Relaxed point defects in NaO4Sr3Tl (R-3m)

Each is one defect in a periodic cell, named by the atoms that it adds and removes. Nearby atoms may have rearranged, and its site needn't be the most stable one. Unless it was free, the lattice is the bulk crystal's, which may come from another functional.

Na in place of one O atom (Na17O63Sr48Tl16, charge +1), relaxed in r2SCAN+rVV10:
144
Lattice="7.3006 -6.3225 0 7.3006 6.3225 0 -1.8252 1.0538 27.1013" pbc="T T T"
Na 3.645 -2.106 0.751
Na 7.295 -2.105 0.751
Na 10.947 -2.105 0.751
Na 1.836 1.054 0.755
Na 5.484 1.053 0.757
Na 9.137 1.053 0.758
Na 12.788 1.054 0.757
Na 7.295 4.216 0.752
O 7.305 -4.214 1.628
O 1.821 -1.055 1.627
O 5.471 -1.055 1.631
O 9.123 -1.056 1.63
O 12.774 -1.054 1.631
O 3.655 2.108 1.628
O 7.305 2.106 1.63
O 10.956 2.106 1.63
Sr 5.475 -3.165 3.078
Sr 9.125 -3.171 3.076
Sr 0.005 -0.001 3.078
Sr 3.644 -0.001 3.076
Sr 7.302 -0.006 3.078
Sr 10.95 -0.006 3.077
Sr 5.476 3.158 3.079
Sr 9.126 3.163 3.074
O 3.647 -2.107 4.569
O 7.299 -2.12 4.578
O 10.951 -2.12 4.578
O 5.469 1.047 4.578
O 12.777 1.048 4.579
O 1.823 1.053 4.581
O 9.125 1.052 4.568
O 7.304 4.216 4.57
Sr 7.297 -4.224 6.021
Sr 1.825 -1.058 6.041
Sr 5.477 -1.062 6.017
Sr 9.124 -1.06 6.019
Sr 3.652 2.098 6.021
Sr 7.304 2.102 6.004
Sr 10.943 2.104 6.006
Sr 5.475 5.26 6.014
O 5.459 -3.162 7.518
O 9.124 -3.185 7.532
O 7.303 -0.01 7.49
O 10.948 -0.01 7.489
O 5.488 3.161 7.517
O 0.027 -0.016 7.565
O 3.62 -0.016 7.565
O 9.123 3.174 7.556
Sr 3.717 -2.158 8.934
Sr 7.232 4.165 8.934
Sr 7.303 -2.102 8.995
Sr 10.947 -2.1 8.995
Sr 5.501 1.044 8.955
Sr 9.128 1.004 8.957
Sr 12.748 1.044 8.956
Sr 1.825 1.134 8.966
O 5.476 -1.053 10.328
O 5.475 5.27 10.329
O 7.254 -4.215 10.364
O 9.126 -1.088 10.393
O 3.696 2.107 10.365
O 7.325 2.087 10.364
O 10.928 2.086 10.367
Tl -0.291 0.132 11.839
Tl 3.941 0.131 11.839
Tl 9.126 2.904 11.85
Tl 9.124 -3.19 11.913
Tl 5.421 -3.137 11.914
Tl 7.343 -0.005 11.932
Tl 10.911 -0.008 11.936
Tl 5.528 3.185 11.914
Na 1.825 -1.007 13.426
Tl 5.426 1.056 15.145
Tl 9.126 1.094 15.147
Tl 12.824 1.055 15.145
Tl 7.322 -2.077 15.162
Tl 3.627 4.243 15.163
Tl 3.762 -2.188 15.281
Tl 1.823 1.2 15.296
Tl 7.191 4.134 15.281
O 7.351 -4.205 16.682
O 5.47 -1.077 16.661
O 9.126 -1.056 16.659
O 1.825 -1.044 16.654
O 3.6 2.119 16.682
O 7.287 2.144 16.684
O 10.962 2.145 16.685
O 5.481 5.245 16.66
Sr 5.502 -3.166 18.11
Sr 0.005 -0.007 18.092
Sr 3.645 -0.007 18.093
Sr 7.297 0.01 18.073
Sr 10.956 0.01 18.073
Sr 1.825 3.195 18.126
Sr 5.449 3.157 18.111
Sr 9.125 3.176 18.095
O 3.658 -2.106 19.549
O 5.472 1.057 19.542
O 9.126 1.054 19.533
O 12.782 1.057 19.543
O 7.3 -2.093 19.559
O 1.825 1.054 19.551
O 3.653 4.229 19.558
O 7.296 4.218 19.551
Sr 1.827 -1.053 21.048
Sr 5.475 -1.046 21.041
Sr 9.128 -1.041 21.044
Sr 3.646 2.106 21.05
Sr 7.302 2.11 21.038
Sr 10.949 2.11 21.037
Sr 5.476 5.275 21.042
Sr 7.305 -4.217 21.052
O 5.476 -3.161 22.499
O 0.003 0.002 22.507
O 3.651 0.003 22.508
O 7.303 0.005 22.505
O 10.953 0.006 22.506
O 1.825 3.166 22.503
O 5.474 3.161 22.5
O 9.126 3.16 22.503
Sr 3.653 -2.107 23.983
Sr 7.302 -2.104 23.985
Sr 1.825 1.056 23.988
Sr 5.478 1.056 23.987
Sr 9.126 1.055 23.988
Sr 12.776 1.056 23.986
Sr 3.651 4.219 23.984
Sr 7.299 4.216 23.983
O 1.822 -1.053 25.452
O 5.472 -1.051 25.453
O 9.122 -1.052 25.453
O 0.005 2.11 25.454
O 3.656 2.11 25.454
O 7.306 2.11 25.456
O 10.956 2.11 25.455
O 5.472 5.27 25.453
Na 5.483 -3.159 26.311
Na -0.009 0.001 26.311
Na 3.642 0.002 26.311
Na 7.293 0.002 26.312
Na 10.943 0.003 26.312
Na 1.833 3.163 26.311
Na 5.483 3.163 26.313
Na 9.134 3.163 26.313

Na in place of one O atom (Na17O63Sr48Tl16, charge +2, atomic moments summing to 0.4 μB), relaxed in r2SCAN+rVV10:
144
Lattice="7.3006 -6.3225 0 7.3006 6.3225 0 -1.8252 1.0538 27.1013" pbc="T T T"
Na 3.644 -2.108 0.742
Na 7.296 -2.109 0.741
Na 10.945 -2.11 0.741
Na 1.834 1.055 0.739
Na 5.482 1.054 0.739
Na 9.134 1.055 0.739
Na 12.785 1.053 0.74
Na 7.296 4.215 0.742
O 7.304 -4.216 1.633
O 1.821 -1.051 1.635
O 5.472 -1.054 1.632
O 9.122 -1.054 1.634
O 12.773 -1.054 1.633
O 3.653 2.106 1.634
O 7.303 2.107 1.633
O 10.955 2.107 1.634
Sr 5.477 -3.159 3.065
Sr 9.124 -3.163 3.07
Sr -0.003 0 3.069
Sr 3.654 -0.002 3.069
Sr 7.299 -0.003 3.06
Sr 10.952 -0.004 3.061
Sr 5.475 3.163 3.065
Sr 9.124 3.164 3.064
O 3.646 -2.109 4.586
O 7.296 -2.107 4.591
O 10.953 -2.111 4.586
O 1.825 1.056 4.598
O 5.475 1.059 4.592
O 9.124 1.051 4.586
O 12.772 1.059 4.592
O 7.302 4.218 4.59
Sr 7.291 -4.209 6.003
Sr 1.826 -1.055 6.026
Sr 9.129 -1.066 6.019
Sr 5.477 -1.049 6
Sr 3.658 2.116 6.006
Sr 7.306 2.104 5.998
Sr 10.943 2.104 5.999
Sr 5.465 5.273 6.002
O 7.296 -0.012 7.521
O 10.951 -0.008 7.525
O 9.121 -3.174 7.568
O 5.465 -3.147 7.55
O 0.026 -0.008 7.586
O 3.618 -0.006 7.588
O 5.483 3.176 7.551
O 9.122 3.194 7.582
Sr 3.725 -2.148 8.915
Sr 9.122 1.028 8.947
Sr 1.823 1.151 8.937
Sr 7.222 4.175 8.917
Sr 7.304 -2.09 9.012
Sr 10.944 -2.091 9.007
Sr 5.497 1.05 8.959
Sr 12.752 1.051 8.96
O 7.259 -4.232 10.398
O 9.127 -1.054 10.433
O 5.46 -1.023 10.4
O 3.689 2.091 10.399
O 7.342 2.105 10.397
O 10.904 2.109 10.397
O 5.485 5.299 10.398
Tl -0.218 0.152 11.848
Tl 9.124 2.937 11.828
Tl 9.125 -3.17 11.947
Tl 5.417 -3.119 11.95
Tl 7.331 -0.026 11.933
Tl 10.921 -0.027 11.935
Tl 3.863 0.151 11.851
Tl 5.533 3.201 11.948
Na 1.817 -1.053 13.599
Tl 9.127 1.07 15.15
Tl 7.323 -2.077 15.162
Tl 5.423 1.026 15.16
Tl 12.828 1.025 15.158
Tl 3.624 4.244 15.165
Tl 3.806 -2.215 15.268
Tl 1.824 1.232 15.279
Tl 7.138 4.105 15.269
O 1.824 -1.065 16.574
O 9.125 -1.039 16.625
O 7.263 2.113 16.65
O 10.989 2.111 16.647
O 7.338 -4.2 16.663
O 5.481 -1.085 16.651
O 3.613 2.124 16.663
O 5.471 5.237 16.653
Sr 5.504 -3.176 18.119
Sr 0.012 -0.016 18.083
Sr 3.64 -0.016 18.082
Sr 7.297 0.004 18.082
Sr 10.957 0.003 18.081
Sr 5.448 3.147 18.122
Sr 1.827 3.19 18.129
Sr 9.129 3.164 18.075
O 3.651 -2.115 19.52
O 7.304 -2.098 19.539
O 1.828 1.049 19.522
O 5.47 1.046 19.525
O 12.785 1.047 19.526
O 9.128 1.054 19.512
O 3.651 4.225 19.542
O 7.307 4.206 19.517
Sr 7.307 -4.222 21.047
Sr 1.825 -1.059 21.035
Sr 5.477 -1.05 21.038
Sr 9.125 -1.048 21.046
Sr 3.649 2.099 21.047
Sr 7.306 2.106 21.039
Sr 10.948 2.105 21.039
Sr 5.484 5.27 21.037
O 5.476 -3.164 22.489
O 0.006 -0.002 22.497
O 3.649 -0.005 22.493
O 7.302 0.001 22.495
O 10.956 -0.002 22.492
O 1.829 3.159 22.495
O 5.478 3.159 22.49
O 9.129 3.16 22.492
Sr 3.654 -2.109 23.985
Sr 7.302 -2.108 23.983
Sr 1.828 1.051 23.989
Sr 5.477 1.053 23.984
Sr 9.129 1.054 23.985
Sr 12.775 1.054 23.984
Sr 3.654 4.215 23.986
Sr 7.302 4.213 23.984
O 1.823 -1.055 25.449
O 5.475 -1.054 25.448
O 9.124 -1.054 25.448
O 0.005 2.107 25.447
O 3.657 2.107 25.448
O 7.307 2.107 25.448
O 10.956 2.107 25.449
O 5.475 5.269 25.448
Na 5.483 -3.161 26.304
Na -0.006 0 26.306
Na 3.644 -0.001 26.305
Na 7.295 0 26.306
Na 10.944 -0.001 26.305
Na 1.833 3.161 26.304
Na 5.483 3.162 26.304
Na 9.133 3.162 26.306

Na in place of one Sr atom (Na17O64Sr47Tl16, charge -1), relaxed in r2SCAN+rVV10:
144
Lattice="7.3006 -6.3225 0 7.3006 6.3225 0 -1.8252 1.0538 27.1013" pbc="T T T"
Na 3.689 -2.136 0.789
Na 7.298 -2.073 0.781
Na 10.905 -2.135 0.788
Na 5.471 1.074 0.811
Na 9.141 1.069 0.815
Na 1.75 0.995 0.886
Na 12.866 0.998 0.886
Na 7.294 4.302 0.885
O 7.306 -4.14 1.614
O 1.891 -1.106 1.613
O 12.703 -1.101 1.614
O 5.482 -1.036 1.64
O 9.116 -1.039 1.642
O 3.624 2.092 1.649
O 7.303 2.126 1.647
O 10.981 2.091 1.647
Sr 5.502 -3.2 3.116
Sr 9.096 -3.196 3.117
Sr 3.608 -0.007 3.114
Sr 7.301 0.009 3.123
Sr 10.989 -0.002 3.115
Sr 5.489 3.203 3.122
Sr 9.111 3.205 3.122
Na 0.003 0 3.2
O 3.649 -2.103 4.613
O 7.298 -2.097 4.609
O 10.951 -2.101 4.609
O 5.473 1.048 4.608
O 1.864 1.085 4.643
O 9.121 1.051 4.609
O 12.735 1.081 4.645
O 7.3 4.171 4.645
Sr 7.3 -4.233 6.025
Sr 1.803 -1.029 6.026
Sr 5.496 5.288 6.027
Sr 5.471 -1.056 6.064
Sr 9.13 -1.054 6.061
Sr 3.654 2.115 6.063
Sr 7.296 2.107 6.066
Sr 10.944 2.112 6.062
O 5.473 -3.155 7.575
O 9.125 -3.152 7.576
O -0.002 0.009 7.568
O 3.656 0.004 7.578
O 7.3 -0.004 7.58
O 10.945 0.003 7.578
O 5.478 3.169 7.583
O 9.121 3.169 7.581
Sr 3.647 -2.1 9.02
Sr 7.3 -2.109 9.019
Sr 10.957 -2.1 9.021
Sr 1.827 1.062 9.015
Sr 5.48 1.062 9.029
Sr 9.125 1.061 9.028
Sr 12.776 1.063 9.018
Sr 7.302 4.223 9.021
O 7.304 -4.212 10.451
O 1.829 -1.041 10.455
O 5.478 -1.046 10.456
O 9.128 -1.047 10.456
O 3.652 2.113 10.453
O 7.304 2.114 10.459
O 10.953 2.113 10.453
O 5.478 5.282 10.455
Tl 5.479 -3.152 11.932
Tl 9.134 -3.151 11.934
Tl 0.007 0.013 11.934
Tl 3.656 0.01 11.94
Tl 7.307 0.003 11.942
Tl 10.958 0.01 11.938
Tl 5.482 3.173 11.935
Tl 9.132 3.173 11.936
Tl 3.648 -2.116 15.137
Tl 7.298 -2.116 15.137
Tl 1.822 1.046 15.135
Tl 5.472 1.047 15.136
Tl 9.124 1.046 15.136
Tl 12.773 1.046 15.135
Tl 3.648 4.206 15.138
Tl 7.298 4.207 15.139
O 1.825 -1.059 16.649
O 5.475 -1.059 16.649
O 9.125 -1.059 16.649
O 5.475 5.264 16.649
O 7.3 -4.223 16.651
O 3.65 2.1 16.651
O 7.3 2.099 16.651
O 10.95 2.1 16.651
Sr 5.476 3.157 18.05
Sr 5.476 -3.165 18.051
Sr 0 -0.01 18.054
Sr 3.651 -0.009 18.053
Sr 7.3 -0.009 18.053
Sr 10.951 -0.009 18.054
Sr 1.825 3.157 18.05
Sr 9.126 3.156 18.05
O 3.653 -2.115 19.53
O 7.303 -2.115 19.53
O 12.778 1.049 19.527
O 1.828 1.051 19.526
O 5.477 1.052 19.526
O 9.126 1.05 19.526
O 3.653 4.207 19.531
O 7.303 4.207 19.531
Sr 7.301 -4.224 21.021
Sr 1.828 -1.054 21.018
Sr 5.478 -1.052 21.017
Sr 9.128 -1.055 21.018
Sr 3.651 2.1 21.022
Sr 7.302 2.099 21.022
Sr 10.952 2.099 21.021
Sr 5.478 5.267 21.022
O 5.477 -3.162 22.476
O 0.009 -0.009 22.485
O 3.655 -0.004 22.49
O 7.303 -0.004 22.49
O 10.949 -0.009 22.485
O 1.826 3.157 22.483
O 5.478 3.16 22.484
O 9.127 3.157 22.483
Sr 3.657 -2.117 23.986
Sr 7.3 -2.118 23.986
Sr 12.778 1.047 23.994
Sr 1.825 1.05 23.984
Sr 5.477 1.063 23.991
Sr 9.13 1.052 23.984
Sr 3.649 4.208 23.996
Sr 7.307 4.208 23.997
O 1.844 -1.071 25.433
O 9.111 -1.071 25.433
O 5.477 -1.045 25.43
O -0.006 2.089 25.431
O 3.651 2.115 25.449
O 10.965 2.093 25.431
O 5.475 5.273 25.433
O 7.307 2.114 25.45
Na 5.482 -3.155 26.337
Na 0.016 -0.024 26.338
Na 3.648 0.012 26.329
Na 7.3 0.012 26.329
Na 10.93 -0.016 26.34
Na 1.79 3.128 26.357
Na 9.169 3.128 26.359
Na 5.48 3.195 26.366

Sr in place of one O atom (Na16O63Sr49Tl16, charge +2), relaxed in r2SCAN+rVV10:
144
Lattice="7.3006 -6.3225 0 7.3006 6.3225 0 -1.8252 1.0538 27.1013" pbc="T T T"
Na 3.644 -2.107 0.745
Na 7.294 -2.109 0.744
Na 10.944 -2.11 0.743
Na 1.832 1.055 0.741
Na 5.482 1.054 0.742
Na 9.133 1.054 0.742
Na 12.784 1.053 0.744
Na 7.294 4.216 0.744
O 7.302 -4.217 1.624
O 1.82 -1.052 1.623
O 5.47 -1.053 1.624
O 9.121 -1.054 1.621
O 12.77 -1.054 1.624
O 3.652 2.105 1.624
O 7.303 2.106 1.623
O 10.953 2.106 1.625
Sr 5.474 -3.161 3.057
Sr 9.122 -3.16 3.059
Sr 0 -0.001 3.062
Sr 3.648 -0.003 3.063
Sr 7.302 -0.005 3.054
Sr 10.946 -0.005 3.057
Sr 5.474 3.161 3.057
Sr 9.123 3.165 3.055
O 3.645 -2.112 4.57
O 7.293 -2.112 4.573
O 10.952 -2.116 4.569
O 1.823 1.063 4.578
O 5.475 1.056 4.572
O 9.121 1.055 4.566
O 12.772 1.057 4.571
O 7.3 4.213 4.571
Sr 7.288 -4.215 5.996
Sr 5.473 -1.051 5.988
Sr 9.127 -1.061 6
Sr 1.823 -1.049 6.006
Sr 3.657 2.109 5.998
Sr 7.304 2.102 5.986
Sr 10.941 2.099 5.985
Sr 5.465 5.272 5.987
O 9.121 -3.171 7.541
O 5.461 -3.147 7.525
O 7.296 -0.013 7.501
O 10.948 -0.011 7.506
O 5.482 3.175 7.525
O 0.021 -0.013 7.558
O 3.621 -0.012 7.559
O 9.122 3.189 7.552
Sr 3.712 -2.146 8.903
Sr 9.122 1.025 8.932
Sr 1.822 1.136 8.919
Sr 5.496 1.054 8.931
Sr 12.752 1.055 8.932
Sr 7.232 4.175 8.903
Sr 7.302 -2.097 8.984
Sr 10.945 -2.098 8.982
O 7.258 -4.239 10.37
O 9.124 -1.063 10.408
O 5.467 -1.02 10.358
O 3.691 2.084 10.368
O 7.339 2.101 10.377
O 10.907 2.103 10.377
O 5.478 5.303 10.358
Tl -0.191 0.091 11.769
Tl 3.841 0.092 11.767
Tl 9.126 2.998 11.769
Tl 5.461 -3.16 11.904
Tl 9.129 -3.155 11.907
Tl 7.324 0.008 11.915
Tl 10.931 0.009 11.914
Tl 5.497 3.16 11.902
Sr 1.83 -1.035 13.93
Tl 9.13 1.113 15.143
Tl 7.373 -1.97 15.184
Tl 5.331 0.952 15.154
Tl 12.929 0.953 15.156
Tl 3.583 4.354 15.182
Tl 4.116 -2.457 15.268
Tl 1.83 1.619 15.298
Tl 6.839 3.866 15.27
O 1.828 -1.067 16.336
O 7.348 -4.146 16.721
O 5.52 -1.096 16.685
O 9.128 -1.04 16.679
O 7.243 2.078 16.71
O 11.015 2.077 16.707
O 3.611 2.176 16.721
O 5.437 5.228 16.685
Sr 9.13 3.174 18.046
Sr 0.026 -0.02 18.054
Sr 3.629 -0.019 18.054
Sr 7.301 0.01 18.124
Sr 10.956 0.012 18.122
Sr 5.523 -3.184 18.185
Sr 5.43 3.139 18.187
Sr 1.83 3.213 18.213
O 3.635 -2.099 19.504
O 1.828 1.026 19.513
O 5.452 1.033 19.537
O 12.807 1.033 19.537
O 9.13 1.075 19.526
O 7.323 4.221 19.502
O 7.303 -2.092 19.59
O 3.654 4.235 19.592
Sr 1.826 -1.059 21.045
Sr 7.307 -4.234 21.075
Sr 5.467 -1.045 21.061
Sr 9.125 -1.043 21.087
Sr 3.648 2.09 21.072
Sr 7.314 2.117 21.053
Sr 10.943 2.118 21.054
Sr 5.492 5.277 21.063
O 5.473 -3.166 22.492
O 0.011 -0.003 22.511
O 3.646 -0.003 22.508
O 7.298 0.013 22.501
O 10.957 0.012 22.499
O 1.828 3.154 22.506
O 5.482 3.155 22.492
O 9.128 3.159 22.496
Sr 3.652 -2.107 23.996
Sr 7.3 -2.107 23.996
Sr 1.827 1.049 24.008
Sr 5.479 1.054 24.001
Sr 9.127 1.058 24.003
Sr 12.772 1.055 23.999
Sr 3.656 4.216 23.996
Sr 7.303 4.215 23.996
O 5.473 -1.054 25.448
O 9.123 -1.054 25.445
O 0.003 2.11 25.448
O 3.657 2.11 25.449
O 5.472 5.269 25.448
O 1.822 -1.055 25.451
O 7.306 2.109 25.45
O 10.954 2.109 25.451
Na 5.481 -3.16 26.315
Na -0.009 0 26.313
Na 3.643 0 26.313
Na 7.293 -0.001 26.313
Na 10.942 0 26.313
Na 1.832 3.163 26.312
Na 5.483 3.164 26.315
Na 9.132 3.164 26.317

Sr in place of one O atom (Na16O63Sr49Tl16, charge +4), relaxed in r2SCAN+rVV10:
144
Lattice="7.3006 -6.3225 0 7.3006 6.3225 0 -1.8252 1.0538 27.1013" pbc="T T T"
Na 3.646 -2.109 0.731
Na 7.297 -2.111 0.729
Na 10.947 -2.111 0.729
Na 1.833 1.055 0.73
Na 5.481 1.055 0.73
Na 9.132 1.057 0.729
Na 12.785 1.053 0.73
Na 7.296 4.213 0.731
O 7.302 -4.217 1.635
O 1.821 -1.054 1.636
O 5.472 -1.054 1.635
O 9.123 -1.053 1.632
O 12.773 -1.054 1.636
O 3.652 2.107 1.636
O 7.303 2.106 1.635
O 10.953 2.106 1.636
Sr 5.474 -3.162 3.044
Sr 9.122 -3.163 3.045
Sr 0.002 0 3.049
Sr 3.647 -0.001 3.049
Sr 7.301 -0.004 3.041
Sr 10.947 -0.003 3.043
Sr 5.477 3.161 3.043
Sr 9.123 3.164 3.048
O 3.645 -2.107 4.605
O 7.295 -2.115 4.603
O 10.951 -2.119 4.598
O 1.821 1.063 4.618
O 5.47 1.058 4.608
O 9.121 1.051 4.603
O 12.775 1.056 4.609
O 7.299 4.22 4.608
Sr 7.287 -4.208 5.979
Sr 1.825 -1.051 6.001
Sr 5.482 -1.051 5.969
Sr 9.126 -1.064 5.984
Sr 3.656 2.113 5.98
Sr 7.302 2.102 5.957
Sr 10.941 2.101 5.957
Sr 5.455 5.271 5.971
O 7.292 -0.021 7.543
O 10.949 -0.018 7.546
O 9.12 -3.155 7.594
O 5.464 -3.147 7.572
O 0.024 -0.012 7.631
O 3.616 -0.01 7.634
O 5.477 3.176 7.571
O 9.12 3.201 7.619
Sr 3.739 -2.154 8.868
Sr 9.12 1.018 8.903
Sr 5.505 1.054 8.916
Sr 12.739 1.052 8.917
Sr 1.819 1.177 8.884
Sr 7.2 4.168 8.87
Sr 7.3 -2.086 8.984
Sr 10.944 -2.087 8.982
O 7.237 -4.269 10.423
O 3.704 2.055 10.422
O 7.379 2.119 10.425
O 10.864 2.122 10.424
O 5.453 -0.991 10.454
O 9.123 -1.044 10.461
O 5.487 5.331 10.455
Tl -0.214 0.161 11.778
Tl 3.859 0.165 11.779
Tl 9.123 2.935 11.751
Tl 5.427 -3.119 11.943
Tl 9.123 -3.147 11.95
Tl 7.345 -0.032 11.932
Tl 10.899 -0.032 11.934
Tl 5.518 3.202 11.939
Sr 1.832 -1.049 14.006
Tl 9.129 1.081 15.147
Tl 7.36 -1.976 15.164
Tl 5.343 0.934 15.174
Tl 12.911 0.935 15.178
Tl 3.597 4.347 15.161
Tl 4.125 -2.445 15.251
Tl 1.828 1.616 15.276
Tl 6.829 3.874 15.256
O 1.828 -1.097 16.341
O 5.516 -1.112 16.648
O 9.13 -0.98 16.581
O 7.159 2.041 16.622
O 11.098 2.044 16.623
O 5.44 5.212 16.648
O 7.347 -4.134 16.665
O 3.612 2.188 16.666
Sr 9.128 3.167 18.049
Sr 0.033 -0.023 18.07
Sr 3.623 -0.024 18.073
Sr 7.286 0.003 18.139
Sr 10.972 0.007 18.14
Sr 5.536 -3.186 18.205
Sr 5.425 3.138 18.205
Sr 1.827 3.212 18.215
O 3.63 -2.115 19.454
O 1.828 1.039 19.472
O 5.439 1.025 19.505
O 12.822 1.024 19.505
O 9.129 1.079 19.465
O 3.646 4.235 19.55
O 7.33 4.211 19.457
O 7.314 -2.085 19.554
Sr 1.833 -1.065 21.048
Sr 7.312 -4.229 21.088
Sr 5.469 -1.047 21.073
Sr 9.133 -1.037 21.094
Sr 3.644 2.092 21.087
Sr 7.317 2.109 21.06
Sr 10.942 2.108 21.058
Sr 5.482 5.275 21.074
O 5.473 -3.168 22.465
O 0.012 -0.007 22.476
O 3.647 -0.004 22.481
O 7.298 0.009 22.476
O 10.962 0.012 22.48
O 1.828 3.162 22.483
O 5.484 3.153 22.465
O 9.131 3.157 22.472
Sr 3.654 -2.107 23.994
Sr 7.3 -2.108 23.997
Sr 1.826 1.05 24.001
Sr 5.482 1.054 23.999
Sr 9.126 1.057 24.001
Sr 12.779 1.055 23.998
Sr 3.657 4.215 23.995
Sr 7.304 4.215 23.994
O 1.824 -1.055 25.445
O 5.475 -1.054 25.441
O 9.125 -1.054 25.439
O 0.005 2.109 25.443
O 3.657 2.109 25.441
O 7.307 2.109 25.444
O 10.956 2.108 25.443
O 5.474 5.269 25.441
Na 5.482 -3.161 26.306
Na -0.007 0 26.308
Na 3.647 0 26.307
Na 7.296 0 26.307
Na 10.945 0 26.308
Na 1.833 3.161 26.304
Na 5.483 3.162 26.306
Na 9.134 3.162 26.309

Sr in place of one O atom (Na16O63Sr49Tl16, charge -2, atomic moments summing to 0.9 μB), relaxed in r2SCAN+rVV10:
144
Lattice="7.3006 -6.3225 0 7.3006 6.3225 0 -1.8252 1.0538 27.1013" pbc="T T T"
Na 3.646 -2.313 0.745
Na 7.296 -2.311 0.747
Na 10.949 -2.311 0.746
Na 1.822 0.858 0.737
Na 5.475 0.856 0.739
Na 9.126 0.852 0.741
Na 12.772 0.857 0.738
Na 7.298 4.008 0.744
O 7.297 -4.423 1.574
O 1.823 -1.26 1.578
O 5.473 -1.26 1.578
O 9.125 -1.26 1.577
O 12.775 -1.26 1.578
O 3.649 1.899 1.574
O 7.302 1.897 1.577
O 10.948 1.898 1.576
Sr 9.124 -3.376 3.048
Sr 3.651 -0.216 3.043
Sr 7.297 6.106 3.045
Sr 5.465 -3.385 3.055
Sr 7.302 -0.217 3.056
Sr 10.948 -0.215 3.056
Sr 5.481 2.938 3.055
Sr 9.126 2.933 3.061
O 3.652 -2.336 4.47
O 7.293 -2.335 4.471
O 10.954 -2.333 4.471
O 1.825 0.836 4.465
O 5.479 0.824 4.484
O 9.124 0.82 4.494
O 12.77 0.825 4.485
O 7.297 3.983 4.467
Sr 7.287 -4.442 5.958
Sr 1.822 -1.307 5.964
Sr 5.468 -1.294 5.987
Sr 9.123 -1.307 6.002
Sr 3.665 1.88 5.958
Sr 7.322 1.856 6.031
Sr 10.927 1.856 6.031
Sr 5.487 5.027 5.985
O 5.471 -3.393 7.386
O 9.126 -3.443 7.395
O 7.299 -0.285 7.381
O 10.952 -0.288 7.378
O 3.614 -0.243 7.385
O 5.479 2.93 7.385
O 9.126 2.964 7.386
O 7.336 6.082 7.385
Sr 1.826 0.834 8.811
Sr 3.676 -2.415 8.928
Sr 7.264 -2.345 8.939
Sr 5.459 0.805 8.924
Sr 12.792 0.802 8.924
Sr 7.277 3.909 8.924
Sr 3.689 3.976 8.939
Sr 9.128 0.661 9.101
O 7.279 1.835 9.985
O 10.978 1.831 9.988
O 5.399 -1.269 10.193
O 5.555 5.048 10.192
O 7.401 -4.487 10.259
O 9.129 -1.652 10.319
O 3.55 1.835 10.26
Sr 1.825 2.565 11.769
Tl 1.824 -1.724 12.035
Tl 4.332 0.202 11.983
Tl 6.617 6.528 11.984
Tl 6.022 -2.502 12.111
Tl 4.919 3.834 12.111
Tl 7.405 1.928 12.24
Tl 10.833 1.92 12.241
Tl 9.109 -0.623 12.468
Tl 3.642 -2.233 15.127
Tl 7.301 4.088 15.127
Tl 1.823 0.934 15.239
Tl 5.516 0.892 15.226
Tl 12.732 0.889 15.226
Tl 7.322 -2.235 15.281
Tl 9.123 0.991 15.272
Tl 3.619 4.089 15.281
O 1.825 -1.1 16.717
O 7.326 -4.368 16.797
O 5.531 -1.167 16.813
O 9.124 -1.206 16.827
O 3.623 1.954 16.797
O 7.3 1.991 16.811
O 10.952 1.989 16.81
O 5.42 5.152 16.81
Sr 5.484 -3.293 18.1
Sr -0.016 -0.14 18.103
Sr 3.667 -0.14 18.103
Sr 7.318 -0.122 18.137
Sr 10.934 -0.122 18.136
Sr 1.825 3.013 18.142
Sr 5.465 3.029 18.101
Sr 9.127 3.068 18.09
O 3.649 -2.244 19.631
O 1.825 0.901 19.645
O 5.476 0.914 19.645
O 9.127 0.935 19.649
O 12.777 0.914 19.644
O 7.303 4.078 19.628
O 7.303 -2.253 19.655
O 3.648 4.071 19.656
Sr 1.824 -1.2 21.052
Sr 5.478 -1.202 21.053
Sr 9.126 -1.2 21.063
Sr -0.004 1.954 21.057
Sr 3.657 1.955 21.056
Sr 7.301 1.967 21.052
Sr 10.953 1.966 21.051
Sr 5.477 5.12 21.053
O 5.474 -3.317 22.559
O 0.001 -0.161 22.56
O 3.651 -0.161 22.558
O 7.301 -0.156 22.557
O 10.953 -0.157 22.557
O 1.827 3.002 22.558
O 5.479 3.006 22.559
O 9.128 3.005 22.558
Sr 3.65 -2.273 23.995
Sr 7.302 -2.274 23.993
Sr 1.827 0.887 23.994
Sr 5.477 0.887 23.991
Sr 9.128 0.889 23.991
Sr 12.778 0.888 23.992
Sr 3.652 4.047 23.994
Sr 7.303 4.049 23.994
O 1.828 -1.228 25.463
O 5.478 -1.228 25.461
O 9.129 -1.228 25.46
O -0.001 1.933 25.458
O 3.651 1.932 25.459
O 7.302 1.931 25.458
O 10.95 1.932 25.458
O 5.478 5.092 25.461
Na 5.472 -3.341 26.307
Na 0.004 -0.178 26.309
Na 3.655 -0.179 26.309
Na 7.305 -0.179 26.308
Na 10.955 -0.179 26.309
Na 1.824 2.98 26.307
Na 5.477 2.976 26.309
Na 9.123 2.98 26.307
